Relaxed surfaces of Cs2S8O25 (P1)

Miller indices refer to the conventional cell with roughly a = 9.3 Å, b = 7.8 Å, c = 10.2 Å, alpha = 52.8°, beta = 78.8°, gamma = 68.6°. A slab's termination, or an adsorbate's site, needn't be the most stable one. Unless it was free, the lattice is the bulk crystal's, which may come from another functional.

A (001) slab (4 Cs, 50 O and 16 S atoms), relaxed in r2SCAN+rVV10 with the first 33 atoms held:
70
Lattice="7.7873 0 0 -3.3791 8.627 0 0 0 32.3276" pbc="T T F"
O 0.418 4.627 12.557
O 5.771 2.457 13.146
S 2.08 7.886 13.201
S 4.449 1.98 13.271
O -2.037 6.336 13.31
O 3.521 8.479 13.615
O 4.482 0.403 13.761
O 1.795 6.748 13.986
O 3.485 2.542 14.14
S -1.796 6.388 14.708
O 0.678 0.806 15.141
O -0.808 7.444 15.061
S 4.031 8.495 15.183
O 4.527 7.02 15.36
O -1.697 5.195 15.473
Cs 1.069 3.847 15.682
O 2.916 8.589 16.046
O 5.78 2.592 16.281
O 3.435 0.542 16.716
S -0.303 7.806 16.933
O 0.734 6.824 17.048
S 5.082 2.616 17.516
O -1.548 7.532 17.586
O 3.956 3.487 17.662
O 0.721 1.886 18.072
O -1.024 4.264 18.296
Cs 3.479 6.56 18.542
O 5.416 1.719 18.568
S 0.666 1.705 19.477
O 0.979 4.915 19.521
S -0.386 4.477 19.576
O 2.259 2.145 19.893
O 0.462 8.184 19.879
O -0.449 2.434 8.253
O 4.851 0.485 8.908
O 2.546 6.893 8.952
S 1.405 7.717 9.167
S -0.938 2.47 9.586
O 0.176 7.121 9.569
O 5.771 3.349 9.916
O 2.343 1.592 9.983
O 0.645 3.931 10.211
O 7.181 1.422 10.498
Cs 5.123 6.236 10.517
S 2.309 1.423 11.384
O 2.607 4.659 11.434
S 1.267 4.158 11.511
O 3.898 1.844 11.795
O 2.095 7.889 11.781
O 2.059 0.17 12.004
O 1.494 2.491 12.127
O 0.422 0.432 20.05
O -0.182 2.753 20.192
O -1.228 4.948 20.628
O 4.093 2.862 21.234
S 0.57 8.252 21.293
S 2.805 2.296 21.376
O 5.345 0.267 21.583
O 3.265 6.343 21.608
O 2.908 0.756 21.858
O 0.292 7.152 22.136
O 1.81 2.828 22.226
O 7.315 0.96 22.819
S 3.427 6.127 23.015
S 6.021 0.486 23.164
Cs -0.531 4.356 23.48
O 4.747 6.254 23.557
O 2.517 5.242 23.672
O 2.595 7.73 23.733
O 5.106 1.338 23.847

A (100) slab (4 Cs, 50 O and 16 S atoms), relaxed in r2SCAN+rVV10 with the first 35 atoms held:
70
Lattice="7.7873 0 0 -1.6344 8.0966 0 0 0 33.1942" pbc="T T F"
O 3.342 0.15 12.488
O 2.296 3.109 12.457
O -0.7 6.455 12.687
O 5.156 2.418 13.012
O 4.127 8.081 13.033
S 6.271 1.552 13.075
O 2.702 6.234 13.557
S 2.686 7.646 13.611
S 1.937 3.276 13.828
O 1.432 1.392 14.121
O 0.692 3.918 14.125
O 6.767 1.675 14.555
O 4.035 0.292 14.777
O 2.974 3.355 14.813
Cs 5.719 4.838 15.131
S 0.443 1.001 15.164
O -1.431 7.698 15.164
O 0.542 1.721 16.383
O 3.218 5.756 16.811
O 1.024 6.883 16.844
S 1.853 5.796 17.25
O 1.215 4.508 17.416
Cs 3.308 1.881 17.738
O 6.196 3.846 18.17
O 5.725 0.293 18.986
O 0.233 2.434 19.014
S -0.466 3.669 19.035
O 2.068 6.357 19.004
O -1.411 7.393 19.034
S 5.054 7.5 19.515
O 4.499 6.027 19.593
O 2.961 4.198 19.785
O -0.131 4.687 19.97
S 2.906 5.595 20.017
O 2.918 1.229 20.757
O 6.211 7.466 8.028
O -0.37 5.348 8.352
S 6.261 6.156 8.594
O 4.997 5.469 8.722
Cs 0.149 2.304 9.204
O 2.772 4.112 9.696
O 4.885 2.925 10.084
O 2.419 0.591 10.331
S 4.026 4.031 10.364
O -1.276 6.7 10.372
O 3.048 7.662 10.46
S 1.713 7.784 10.9
O 1.136 6.329 10.983
O -0.443 4.519 11.169
O 4.349 4.94 11.409
S -0.478 5.918 11.392
O 7.326 1.545 12.137
O 5.616 2.813 21.01
O 5.093 7.929 21.11
O 2.681 6.149 21.306
S 1.88 1.213 21.718
O 0.748 2.062 21.657
O -0.269 7.738 21.665
O 6.094 5.882 22.095
S 6.068 7.291 22.212
S 5.253 3.03 22.375
O 3.975 3.623 22.64
O 4.845 1.16 22.765
O 2.373 1.318 23.191
O 6.286 3.222 23.344
O 5.767 7.968 23.413
Cs 1.173 4.581 23.452
S 3.899 0.779 23.852
O 2.12 7.461 23.932
O 3.938 1.579 25.019

A (110) slab (4 Cs, 50 O and 16 S atoms), relaxed in r2SCAN+rVV10 with the first 37 atoms held:
70
Lattice="9.688 0 0 3.063 9.6969 0 0 0 30.8503" pbc="T T F"
O 8.96 2.544 12.404
O 6.976 5.846 12.666
Cs 4.335 2.565 13.033
O 1.421 4.351 13.406
S 9.966 5.152 13.619
S 8.536 2.693 13.745
O 3.936 5.688 13.976
O 7.221 2.446 14.195
O 8.782 4.248 14.236
O 6.405 9.102 14.224
O 9.957 6.323 14.409
O 11.452 9.06 14.427
O 9.624 1.932 14.576
S 3.956 6.063 15.352
O 7.315 7.187 15.481
S 6.669 8.453 15.471
O 9.264 9.409 15.476
S 10.642 9.062 15.608
O 4.436 7.391 15.665
O 5.401 5.002 15.826
O 4.398 2.338 16.174
O 2.945 5.549 16.231
S 9.521 1.599 16.263
O 0.85 0.613 16.367
O 8.131 1.084 16.401
O 11.044 8.211 16.688
O 6.372 9.135 16.68
O 9.677 2.871 16.874
O 7.18 4.233 17.23
S 5.945 4.934 17.241
S 4.46 2.45 17.582
O 5.849 1.63 17.936
O 4.829 3.915 18.029
Cs 10.03 5.551 18.004
O 5.759 6.125 17.988
O 8.479 8.419 18.191
O 3.433 2.025 18.452
O 6.694 9.615 8.716
S 4.037 0.443 9.969
O 4.666 1.727 10.043
O 8.687 8.997 10.159
O 7.955 6.234 10.409
O 3.306 0.04 11.15
O 10.633 8.145 11.292
S 9.404 8.847 11.457
S 8.008 6.32 11.814
O 9.404 5.46 12.157
O 6.26 0.277 12.318
O 8.383 7.745 12.327
Cs 3.888 8.492 12.406
Cs 3.805 8.384 18.856
O 7.584 0.6 19.231
S 6.403 1.356 19.434
S 7.989 8.584 19.513
O 6.617 8.466 19.837
O 5.246 0.434 20.025
O 2.768 5.787 20.133
O 6.349 2.545 20.185
O 7.598 5.223 20.234
O 8.903 7.759 20.436
O 5.316 5.832 20.762
O 3.582 3.765 21.252
S 3.34 5.165 21.305
S 6.606 5.335 21.258
O 7.113 6.938 22.081
S 8.557 7.38 22.17
O 9.497 6.339 22.335
O 6.581 4.456 22.365
O 3.265 5.865 22.537
O 8.642 8.639 22.806

A (110) slab (6 Cs, 75 O and 24 S atoms), relaxed in r2SCAN+rVV10 with the first 39 atoms held:
105
Lattice="9.688 0 0 3.063 9.6969 0 0 0 36.6364" pbc="T T F"
S 3.956 6.063 15.352
O 7.315 7.187 15.481
S 6.669 8.453 15.471
O 9.264 9.409 15.476
S 10.642 9.062 15.608
O 4.436 7.391 15.665
O 5.401 5.002 15.826
O 4.398 2.338 16.174
O 2.945 5.549 16.231
S 9.521 1.599 16.263
O 0.85 0.613 16.367
O 8.131 1.084 16.401
O 11.044 8.211 16.688
O 6.372 9.135 16.68
O 9.677 2.871 16.874
O 7.18 4.233 17.23
S 5.945 4.934 17.241
S 4.46 2.45 17.582
O 5.849 1.63 17.936
O 4.829 3.915 18.029
Cs 10.03 5.551 18.004
O 5.759 6.125 17.988
O 8.479 8.419 18.191
O 3.433 2.025 18.452
Cs 3.855 8.44 18.82
O 7.566 0.529 19.192
S 6.423 1.33 19.405
S 8.056 8.568 19.531
O 10.081 1.866 19.762
O 5.239 0.426 20.022
O 2.862 5.28 20.01
O 6.741 8.321 19.982
O 6.413 2.501 20.195
O 7.908 5.238 20.213
O 9.144 7.807 20.362
S 10.1 2.241 21.139
O 3.771 3.365 21.267
S 3.125 4.631 21.257
O 5.721 5.587 21.262
O 3.617 0.034 8.791
S 4.028 0.53 10.054
O 4.658 1.811 10.156
O 8.679 9.078 10.21
O 7.961 6.317 10.389
O 3.304 0.096 11.229
O 10.655 8.23 11.292
S 9.416 8.906 11.493
S 8.051 6.35 11.795
O 9.452 5.476 12.068
O 6.263 0.309 12.387
O 8.834 2.559 12.376
O 8.433 7.758 12.351
Cs 3.878 8.493 12.385
O 7.047 5.839 12.656
Cs 4.315 2.577 13.176
O 1.487 4.27 13.183
S 10.087 5.124 13.488
S 8.534 2.732 13.748
O 3.929 5.705 13.966
O 8.915 4.286 14.194
O 6.387 9.093 14.224
O 7.234 2.589 14.285
O 10.209 6.285 14.287
O 11.454 9.061 14.428
O 9.613 1.931 14.542
O 10.592 3.572 21.441
S 7.097 5.238 21.395
O 1.832 1.175 21.554
O 3.891 8.221 21.916
O 9.08 1.753 22.018
O 10.052 6.463 22.144
S 9.043 7.459 22.058
O 7.648 6.952 22.19
O 7.486 4.38 22.473
O 2.879 5.318 22.475
O 9.21 8.72 22.69
O 3.6 0.319 22.919
S 2.399 1.076 22.967
S 3.931 8.346 23.327
O 1.251 0.137 23.748
O 2.312 2.297 23.681
O 5.275 7.515 23.724
Cs 6.233 1.819 23.934
O 2.866 7.979 24.174
Cs 9.925 4.43 24.543
O 5.045 4.641 24.524
O 7.065 6.614 25.05
S 5.92 7.425 25.223
O 2.92 5.119 25.719
S 4.333 5.069 25.675
O 8.737 1.855 25.81
O 5.953 8.709 25.8
O 4.773 6.642 26.002
O 3.957 1.807 26.239
O 1.552 1.944 26.36
O 4.947 4.364 26.899
O 3.023 9.559 26.906
S 9.387 1.259 26.957
S 2.818 1.735 27.101
O 2.811 3.373 27.877
O 2.773 0.848 28.198
O 9.299 1.951 28.195
S 4.077 4.04 28.419
O 3.743 5.317 28.918
O 4.994 3.147 29.009

A (1-10) slab (6 Cs, 75 O and 24 S atoms), relaxed in r2SCAN+rVV10 with the first 37 atoms held:
105
Lattice="10.1692 0 0 -3.6639 12.5217 0 0 0 29.2559" pbc="T T F"
O 8.51 2.797 12.459
O 6.909 5.825 12.528
O 5.095 0.417 13.081
O 2.078 5.756 13.053
O -1.426 11.032 13.116
O 0.712 1.297 13.467
O 1.095 3.616 13.541
Cs 3.878 8.216 13.52
O 7.978 0.884 13.798
S 8.091 2.485 13.77
O 3.917 3.324 13.858
O 7.19 9.319 13.971
S -2.439 10.642 14.034
S 1.444 5.175 14.183
O 1.234 10.905 14.326
S 0.697 2.364 14.394
O 6.977 3.077 14.406
S 1.134 12.419 14.368
O 0.184 5.651 14.634
O 4.076 11.167 14.602
O 9.31 2.728 14.798
O 4.849 5.362 14.844
O -3 11.573 14.947
S 4.159 4.12 15.023
O 3.719 0.382 15.149
O 1.021 8.583 15.101
S 3.95 12.479 15.116
O 2.353 4.857 15.318
O 6.106 0.336 15.369
Cs 7.691 6.515 15.5
O 1.329 2.33 15.657
S 0.657 9.819 15.714
O -0.754 10.13 15.78
O 8.329 0.436 16.235
O 4.243 3.456 16.283
O 3.053 7.294 16.728
O 1.452 10.322 16.797
O -0.004 10.753 8.038
O 7.633 1.289 8.683
O 7.052 8.351 8.784
O 2.533 9.286 8.774
O 4.116 6.095 8.89
O 3.032 11.602 8.993
S -0.227 10.475 9.4
O -0.35 8.847 9.455
O 5.847 11.297 9.532
S 6.959 0.6 9.732
Cs -0.842 3.687 9.685
S 2.631 10.293 9.755
S 3.22 5.932 9.985
O 5.66 1.022 10.135
O 6.744 6.371 10.09
S 6.708 7.927 10.085
O 2.598 4.65 10.171
O -1.261 11.058 10.171
O -0.522 6.644 10.331
O 1.086 10.703 10.27
O 0.168 0.856 10.529
O 2.627 7.066 10.607
S 6.014 12.106 10.691
O 6.363 4.108 10.833
S -0.646 7.978 10.799
O 5.625 8.431 10.84
O 7.817 0.279 10.906
O 3.297 10.159 10.993
O -2.166 8.315 11.097
Cs 3.054 1.78 11.357
S 6.124 5.39 11.415
O 4.713 5.782 11.527
O 0.081 8.493 11.892
O 6.063 11.49 11.978
O -0.497 4.644 17.224
O 6.823 2.863 17.341
O 6.559 10.316 17.522
Cs 2.027 0.198 17.723
O 5.472 5.732 17.796
O 5.838 8.068 17.941
O 2.397 5.397 18.021
S 2.629 6.973 18.04
O 5.219 1.168 18.121
O -1.461 7.957 18.072
S 5.863 2.438 18.297
S -0.809 4.168 18.529
O -0.619 2.661 18.556
O 1.558 7.636 18.688
S 6.108 9.598 18.664
O 2.216 3.139 18.794
S 5.424 6.774 18.755
O -0.63 10.055 19.019
O 3.842 7.126 19.084
S -1.186 8.743 19.238
S 2.003 4.432 19.331
O 8.253 4.643 19.265
O 4.862 9.926 19.277
O 5.429 3.28 19.353
O 0.485 4.737 19.526
O 7.608 1.301 19.583
O 9.886 0.473 19.676
O 7.145 9.324 19.695
Cs 2.194 11.055 19.677
S 8.988 1.553 19.962
O 6.009 6.735 20.032
O 2.673 4.936 20.464
O -0.918 8.103 20.475
O 9.22 2.371 21.1

A (011) slab (4 Cs, 50 O and 16 S atoms), relaxed in r2SCAN+rVV10 with the first 42 atoms held:
70
Lattice="8.2599 0 0 -0.9776 9.2135 0 0 0 33.1467" pbc="T T F"
O 6.399 1.371 12.887
O 0.787 4.18 12.971
S 2.562 1.439 13.064
O 6.542 4.24 13.068
O 3.494 2.5 13.23
Cs 3.048 6.526 13.188
O 1.213 1.575 13.484
S -0.282 4.564 13.811
O -0.261 6.13 13.766
O 5.725 6.977 14.29
O -0.524 8.383 14.564
S 7.049 7.158 14.77
O 7.761 4.05 15.109
O 3.052 0.564 15.333
O 4.362 4.826 15.605
O 5.418 0.128 15.798
O 4.695 2.474 15.897
O 1.6 6.475 15.905
O 2.402 3.362 16.04
O 7.237 6.551 16.117
S 4.188 0.719 16.215
S 3.783 3.658 16.167
Cs 0.062 1.405 16.652
S 0.724 6.583 17.032
O 3.879 0.777 17.614
O 0.596 7.869 17.65
O 0.489 5.413 17.814
O 3.891 3.842 17.858
O 6.287 3.298 18.135
O 5.644 7.988 18.069
O 5.642 5.597 18.215
O 3.472 6.801 18.377
S 4.859 6.944 18.605
S 5.225 4.064 18.667
O 1.418 2.946 19.512
O 4.858 4.063 20.03
O 7.506 6.873 20.114
S 1.021 4.132 20.207
O 5.001 6.932 20.21
Cs 2.485 0.006 20.331
O 1.953 5.193 20.373
O -0.328 4.267 20.626
O 5.487 2.116 8.497
O 5.499 6.614 8.72
O 4.784 8.972 8.834
O 3.539 0.744 9.193
S 4.94 0.986 9.152
O 3.155 6.995 9.374
S 4.553 7.241 9.585
Cs 0.203 7.817 9.675
O 7.659 0.671 10.85
O 5.239 1.212 10.821
O 7.202 5.304 10.929
O 4.959 7.502 10.939
O 7.042 2.94 11.021
O 4.959 4.276 11.271
S 6.636 1.405 11.499
S 6.357 4.312 11.482
O 2.937 0.271 12.322
O 6.508 1.886 20.846
O 6.459 8.871 20.802
S 6.459 7.33 20.961
S 6.367 0.768 21.708
O 5.12 0.072 21.772
O 1.047 2.127 22.23
O 6.242 6.891 22.279
O 7.045 0.828 23.01
O 0.262 9.112 23.179
S 0.79 1.249 23.343
O 0.58 1.792 24.631

A (011) slab (6 Cs, 75 O and 24 S atoms), relaxed in r2SCAN+rVV10 with the first 40 atoms held:
105
Lattice="8.2599 0 0 -0.9776 9.2135 0 0 0 40.2893" pbc="T T F"
O 7.237 6.551 16.117
S 4.188 0.719 16.215
S 3.783 3.658 16.167
Cs 0.062 1.405 16.652
S 0.724 6.583 17.032
O 3.879 0.777 17.614
O 0.596 7.869 17.65
O 0.489 5.413 17.814
O 3.891 3.842 17.858
O 6.287 3.298 18.135
O 5.644 7.988 18.069
O 5.642 5.597 18.215
O 3.472 6.801 18.377
S 4.859 6.944 18.605
S 5.225 4.064 18.667
O 1.418 2.946 19.512
O 4.858 4.063 20.03
O 7.506 6.873 20.114
S 1.021 4.132 20.207
O 5.001 6.932 20.21
Cs 2.485 0.006 20.331
O 1.953 5.193 20.373
O -0.328 4.267 20.626
O 6.458 8.822 20.909
S 6.437 7.257 20.954
O 5.162 0.456 21.433
O 7.173 1.862 21.707
S 6.486 0.637 21.912
O 6.22 6.742 22.251
O 1.511 3.256 22.475
O 2.821 7.518 22.747
O 3.877 2.821 22.941
O 3.154 5.167 23.04
O 0.059 9.168 23.047
O 0.861 6.054 23.183
O 6.674 0.03 23.259
S 2.242 6.35 23.31
S 2.647 3.412 23.357
Cs 6.781 4.098 23.795
S 0.16 0.062 24.175
O 5.375 6.54 8.8
O 5.382 2.035 8.862
O 4.723 8.891 9.119
S 4.888 0.886 9.525
O 3.495 0.63 9.644
O 3.129 6.914 9.743
S 4.548 7.134 9.798
Cs 0.193 7.748 9.877
O 7.184 5.161 10.755
O 7.714 0.561 11.132
O 7.06 2.827 11.087
O 5.107 7.322 11.11
O 5.29 1.062 11.178
O 4.945 4.144 11.165
S 6.337 4.225 11.393
S 6.72 1.358 11.749
O 1.929 9.165 12.737
O 0.719 4.171 12.846
O 6.477 4.325 12.978
O 6.575 1.484 13.145
O 3.625 2.241 13.286
Cs 3.069 6.322 13.271
S 2.639 1.212 13.366
O 1.288 1.565 13.637
S -0.314 4.58 13.728
O -0.264 6.131 13.726
O 5.708 6.965 14.298
O -0.553 8.386 14.557
S 7.026 7.163 14.785
O 7.731 4.026 15.007
O 2.986 0.583 15.369
O 4.416 4.788 15.588
O 5.362 0.081 15.732
O 4.676 2.433 15.894
O 1.582 6.479 15.888
O 2.401 3.393 16.004
O 2.325 3.458 24.748
O 0.039 1.341 24.803
O 7.189 8.103 24.944
O 2.345 6.53 24.964
O 3.033 0.188 25.107
O 4.7 5.856 25.279
O 5.231 1.304 25.425
O 4.153 8.153 25.601
S 4.282 0.313 25.766
S 3.656 6.615 25.858
O 0.009 5.789 26.288
O 6.591 3.609 26.876
O 3.205 6.48 27.184
S -0.525 6.775 27.166
O 3.906 0.351 27.294
O 4.173 3.371 27.328
O 6.357 6.758 27.514
Cs 1.25 2.382 27.57
O 0.319 7.818 27.646
S 5.52 3.383 27.791
O 5.896 1.677 28.143
S 4.864 0.661 28.684
O -0.064 5.028 29.008
O 4.567 8.675 28.969
O 5.671 4.004 29.114
O 3.888 1.255 29.518
S 7.5 4.336 30.066
O 7.848 2.958 30.23
O 6.921 5.077 31.122

A (-111) slab (6 Cs, 75 O and 24 S atoms), relaxed in r2SCAN+rVV10 with the first 58 atoms held:
105
Lattice="8.2599 0 0 -2.5184 13.8842 0 0 0 33.0321" pbc="T T F"
O 5.42 1.713 12.836
O 3.494 6.918 12.93
O 6.399 5.774 13.217
O 1.6 11.703 13.178
O 2.959 4.549 13.348
S 2.562 5.923 13.333
O -1.023 11.877 13.321
O 1.213 6.255 13.623
O -0.499 9.213 13.744
O 4.362 10.134 13.77
O 0.596 13.796 13.959
S 0.724 12.375 14.09
O 8.162 0.23 14.256
O 2.402 9.103 14.897
S 3.783 9.422 14.853
O 3.472 13.254 15.131
O 4.695 8.268 15.23
S 4.859 13.494 15.252
O 0.489 11.774 15.362
Cs 4.025 2.448 15.562
O 5.642 12.138 15.611
O 3.052 6.339 15.729
O 0.453 4.749 15.787
O 3.891 10.45 16.208
O 0.717 2.406 16.262
O 6.702 3.402 16.275
O 5.418 6.205 16.353
S 4.188 6.926 16.406
Cs 0.062 7.74 16.428
O 1.765 0.325 16.583
O 7.519 0.425 16.636
S -0.233 3.803 16.594
O 6.287 10.125 16.726
S 5.225 11.056 16.787
S 0.695 1.087 17.106
O 3.879 7.696 17.576
O 1.953 12.901 17.67
O 2.577 3.802 17.918
O 4.858 11.757 17.957
O -0.045 3.976 18.061
O 1.418 10.532 18.088
S 1.021 11.906 18.073
O -0.328 12.238 18.363
O 0.479 1.313 18.483
O 5.339 2.233 18.51
O 1.574 5.895 18.698
S 1.701 4.474 18.83
O 6.622 6.213 18.996
O 3.38 1.202 19.636
S 4.761 1.521 19.593
O 4.449 5.353 19.871
O 5.673 0.367 19.97
S 5.837 5.593 19.992
O 1.467 3.873 20.102
Cs 2.485 8.432 20.302
O 6.619 4.238 20.351
O -1.087 10.732 20.527
O 1.511 12.323 20.469
O 5.199 0.717 8.328
O 2.806 0.461 8.856
S 1.612 13.823 8.859
O 5.899 4.207 9.052
O 1.815 12.423 9.065
O -1.099 8.093 9.481
O 3.886 3.221 10.144
S 5.274 3.507 10.107
O 5 7.259 10.404
O 6.155 2.308 10.486
S 6.39 7.501 10.503
O -1.08 6.142 10.865
Cs 3.033 10.296 10.945
O 4.422 0.506 10.991
O -0.555 12.659 11.046
O 6.806 0.184 11.475
O 5.409 4.479 11.49
O -0.263 10.308 11.522
O 5.717 11.29 11.542
S 5.648 1.002 11.617
Cs 1.546 1.705 11.787
O 0.78 8.226 11.831
O 6.543 8.324 11.881
S -1.222 11.704 11.86
O -0.45 4.13 11.972
S 6.756 5.073 12.049
S -0.287 8.991 12.365
O 4.86 2.554 20.933
O 5.184 9.32 20.885
O -0.775 8.371 21.082
O 3.854 12.216 21.194
S 2.614 12.927 21.191
S 6.454 9.798 21.333
Cs -1.413 13.758 21.259
O 5.957 6.411 21.359
O 7.252 2.228 21.473
S 6.191 3.16 21.526
O 0.199 6.25 21.522
S -0.877 7.075 21.943
O 2.254 13.729 22.314
O 5.814 3.869 22.683
O 1.028 9.93 22.772
O -1.728 10.017 22.776
O -1.201 7.322 23.29
O -0.06 12.032 23.414
S 0.156 10.641 23.663
O -0.146 10.091 24.933

A (010) slab (4 Cs, 50 O and 16 S atoms), relaxed in r2SCAN+rVV10 with the first 26 atoms held:
70
Lattice="9.2652 0 0 -1.9686 9.9768 0 0 0 27.4297" pbc="T T F"
O 2.459 6.713 11.524
O 6.423 2.124 11.587
O 2.429 4.33 11.706
O -0.409 4.769 11.898
O 2.111 2.036 12.277
S 5.277 2.544 12.312
S 2.533 9.6 12.558
O 5.237 3.82 12.934
O 3.825 9.152 12.983
Cs 8.688 0.736 13.155
O 4.654 1.494 13.165
O 1.394 9.29 13.359
O 1.02 6.458 14.12
Cs 5.071 6.501 14.104
O -1.158 7.611 14.07
O 7.724 3.458 14.723
S 0.064 7.302 14.748
O 3.241 3.984 14.985
O 0.868 3.716 15.129
O 1.519 0.948 15.496
O 6.251 1.096 15.554
O 2.977 8.399 15.739
O 3.874 1.169 15.838
S 8.441 3.97 15.845
S 2.141 4.069 15.877
O 0.341 7.928 15.991
O 0.095 0.643 8.247
O 7.052 1.458 8.327
Cs 4.207 0.538 8.354
O 4.853 8.076 8.838
S 8.324 1.312 8.971
O 0.357 8.097 9.022
O 7.255 7.957 9.27
O 7.937 5.169 9.598
O 3.4 5.356 9.655
O 2.103 2.662 9.854
O 1.027 5.406 9.948
O 8.669 2.201 10.025
S -0.671 8.252 9.991
S 5.684 8.343 9.959
O 5.834 9.781 10.289
S -0.451 5.451 10.665
S 2.462 5.576 10.685
O -0.73 9.372 10.854
O 4.15 2.672 11.006
O -0.542 7.006 11.07
O 5.633 7.532 11.131
S 2.6 2.774 11.176
O 2.338 9.798 11.15
O -0.859 5.414 16.013
S 2.405 1.252 16.558
S 5.306 1.333 16.579
O 1.999 5.156 16.777
O 2.31 2.784 16.96
O 8.532 3.212 17.05
O 4.966 8.367 17.042
O 5.247 5.528 17.1
S 3.43 8.502 17.081
O 5.29 2.483 17.395
O 5.241 0.1 17.586
O 2.438 0.547 17.779
O 7.22 8.002 17.884
O 2.829 7.797 18.151
S 5.377 5.224 18.496
S 5.977 8.297 18.521
Cs 0.206 6.216 18.883
O 6.676 4.891 18.989
O 5.758 9.554 19.14
O 4.223 4.825 19.223
O 5.36 7.169 19.246

A (-112) slab (6 Cs, 75 O and 24 S atoms), relaxed in r2SCAN+rVV10 with the first 53 atoms held:
105
Lattice="11.7439 0 0 -3.965 11.7729 0 0 0 30.7611" pbc="T T F"
O 8.61 2.362 12.464
O 2.868 9.077 12.6
S 7.304 2.662 12.909
O 4.27 1.284 13.022
S -1.961 10.335 13.032
O 1.988 5.804 13.054
O 6.072 9.447 13.319
S 2.718 4.641 13.414
O 6.733 1.274 13.478
O 2.033 3.388 13.497
O -1.662 9.024 13.508
O 4.128 4.684 13.59
O 10.508 0.046 13.705
O 9.024 6.142 13.81
S 5.613 10.731 13.758
O -2.107 11.406 13.975
S 5.272 1.052 14.216
O 7.382 3.542 14.257
O -0.37 5.748 14.456
O 1.364 11.462 14.587
O 4.55 10.774 14.708
O 9.769 3.988 14.795
S -1.757 5.697 14.754
O 6.49 6.73 15.016
O 4.127 7.494 14.98
O 5.044 2.108 15.125
Cs 1.141 8.361 15.089
O 8.89 1.892 15.395
S 8.528 3.258 15.409
S 5.216 6.856 15.627
Cs 0.388 1.77 15.761
O 2.335 5.28 15.78
O 9.627 6.098 16.142
O 7.488 9.94 16.053
O 4.852 5.54 16.292
O -1.977 8.984 16.396
O 7.99 3.926 16.531
S 8.461 9.284 16.84
O 7.11 0.653 16.986
S 3.161 5.184 16.963
O 5.427 7.905 16.953
O -0.55 4.296 17.25
S 3.875 11.263 17.345
O 3.46 3.873 17.44
O 7.89 7.895 17.41
O 3.19 10.01 17.428
O 5.285 11.305 17.521
O -0.079 6.668 17.636
O 2.402 0.991 17.742
S -1.009 5.579 17.689
O 3.015 6.254 17.907
S 6.428 7.674 18.147
O -3.205 10.164 18.189
O 0.89 7.975 8.427
O 3.092 6.84 8.672
O -2.879 11.525 9.05
S 1.847 7.272 9.192
O 8.53 9.096 9.208
S -2.351 10.226 9.311
O -0.963 10.05 9.554
O -1.348 6.534 9.991
O 3.949 11.523 10.019
O 1.259 6.169 10.061
O 2.224 8.487 10.38
O 6.266 10.882 10.604
O 4.562 9.229 10.784
S 4.862 10.858 10.871
S -0.371 6.251 11.001
O 5.316 0.102 11.075
O 2.949 0.897 11.078
Cs -0.046 1.793 11.219
O -0.314 4.888 11.468
O 3.919 7.086 11.53
Cs 7.384 7.442 11.494
S 3.349 8.386 11.455
S 4.047 0.227 11.677
O -0.072 7.296 11.934
O -2.797 10.424 11.856
O 6.334 3.323 12.128
O 4.547 11.209 12.318
O -0.296 10.689 12.357
O 4.766 0.418 18.242
O 6.489 6.314 18.534
S 3.395 0.454 18.601
Cs 6.204 3.204 18.735
O 9.702 5.616 18.665
O -0.28 1.631 18.785
O -0.869 10.593 18.78
O 6.208 8.725 19.067
O 9.295 2.692 19.258
S 10.71 2.661 19.42
S -2.193 9.959 19.429
Cs 1.538 8.402 19.586
O -1.87 8.591 19.589
O 7.519 0.347 19.731
O 3.177 1 20.018
O -0.384 3.592 20.276
O -2.732 10.783 20.435
S 7.293 0.057 21.119
O 5.439 1.033 21.176
O 0.134 10.77 21.333
S 4.12 0.418 21.464
O 2.948 10.497 21.464
O 7.885 0.908 22.089
O 3.371 1.082 22.461
